Relaxed surfaces of Al3IrRe (P3m1)

Miller indices refer to the conventional cell with roughly a = 4.2 Å, c = 5.1 Å. A slab's termination, or an adsorbate's site, needn't be the most stable one. Unless it was free, the lattice is the bulk crystal's, which may come from another functional.

A (10-10) slab (6 Al, 2 Ir and 2 Re atoms), relaxed in RPBE with the first 3 atoms held:
10
Lattice="4.2659 0 0 0 5.2348 0 0 0 20.6774" pbc="T T F"
Al 2.133 0.147 9.723
Ir 0 0.709 10.954
Al 0 3.268 10.954
Ir 2.133 0.687 7.417
Al 2.133 3.232 7.393
Re 0 4.629 8.235
Al 0 2.002 8.522
Re 2.133 4.551 12.149
Al 2.133 1.977 12.229
Al 0 4.461 13.437

A (10-10) slab (6 Al, 2 Ir and 2 Re atoms), relaxed in RPBE with the first 5 atoms held:
10
Lattice="4.2659 0 0 0 5.2348 0 0 0 20.6774" pbc="T T F"
Al 2.133 3.232 6.143
Ir 2.133 0.687 6.167
Re 0 4.629 6.985
Al 0 2.002 7.272
Al 2.133 0.147 8.473
Al 0 3.58 9.464
Ir 0 0.979 9.831
Al 2.133 2.306 10.853
Re 2.133 4.841 10.918
Al 0 4.413 12.134

A (10-10) slab (6 Al, 2 Ir and 2 Re atoms), relaxed in RPBE with the first 5 atoms held:
10
Lattice="4.2659 0 0 0 5.2348 0 0 0 20.6774" pbc="T T F"
Al 0 4.461 5.99
Al 2.133 1.977 7.198
Re 2.133 4.551 7.279
Ir 0 0.709 8.473
Al 0 3.268 8.473
Al 2.133 5.02 9.718
Al 0 1.908 10.866
Re 0 4.536 11.222
Ir 2.133 0.595 11.985
Al 2.133 3.126 12.073

A (10-10) slab with CO added as an adsorbate (12 Al, 1 C, 4 Ir, 1 O and 4 Re atoms), relaxed in RPBE with the first 10 atoms held:
22
Lattice="4.2659 5.2348 0 -4.2659 5.2348 0 0 0 20.6774" pbc="T T F"
Al -2.133 3.232 6.143
Al 2.133 3.232 6.143
Ir -2.133 5.922 6.167
Ir 2.133 5.922 6.167
Re 0 4.629 6.985
Re 0 9.864 6.985
Al 0 2.002 7.272
Al 0 7.236 7.272
Al -2.133 5.381 8.473
Al 2.133 5.381 8.473
Al -0.011 3.486 9.527
Ir 0.026 6.175 9.613
Al 0.057 8.754 9.551
Ir -0.029 0.881 9.675
Al -2.149 7.269 10.683
Al 2.136 7.298 10.798
Re -2.014 4.629 10.891
Re 2 4.59 11.145
Al 0.076 10.081 11.997
Al -0.087 5.529 12.168
C 1.987 3.706 12.851
O 1.962 3.174 13.909

A (10-10) slab with CO added as an adsorbate (12 Al, 1 C, 4 Ir, 1 O and 4 Re atoms), relaxed in RPBE with the first 10 atoms held:
22
Lattice="4.2659 5.2348 0 -4.2659 5.2348 0 0 0 20.6774" pbc="T T F"
Al 0 4.461 5.99
Al 0 9.696 5.99
Al -2.133 7.212 7.198
Al 2.133 7.212 7.198
Re -2.133 4.551 7.279
Re 2.133 4.551 7.279
Ir 0 0.709 8.473
Al 0 3.268 8.473
Ir 0 5.944 8.473
Al 0 8.502 8.473
Al -2.093 5.2 9.714
Al 2.092 5.199 9.714
Al 0 7.112 10.842
Al 0 1.941 10.875
Re 0 9.777 11.121
Re -0.001 4.552 11.574
Al -2.215 3.15 12.012
Al 2.215 3.15 12.012
Ir -2.206 5.891 11.992
Ir 2.207 5.892 11.992
C 0.004 4.256 13.462
O 0.011 4.092 14.626

A (10-10) slab (12 Al, 4 Ir and 4 Re atoms), relaxed in RPBE with the first 10 atoms held:
20
Lattice="4.2659 5.2348 0 -4.2659 5.2348 0 0 0 20.6774" pbc="T T F"
Al -2.133 3.232 6.143
Al 2.133 3.232 6.143
Ir -2.133 5.922 6.167
Ir 2.133 5.922 6.167
Re 0 4.629 6.985
Re 0 9.864 6.985
Al 0 2.002 7.272
Al 0 7.236 7.272
Al -2.133 5.381 8.473
Al 2.133 5.381 8.473
Al 0 3.585 9.471
Al -0.001 8.816 9.455
Ir 0 0.982 9.844
Ir 0 6.222 9.824
Al -2.127 7.546 10.849
Al 2.126 7.546 10.848
Re -2.15 4.848 10.917
Re 2.149 4.848 10.918
Al -0.001 4.468 12.124
Al 0 9.602 12.143
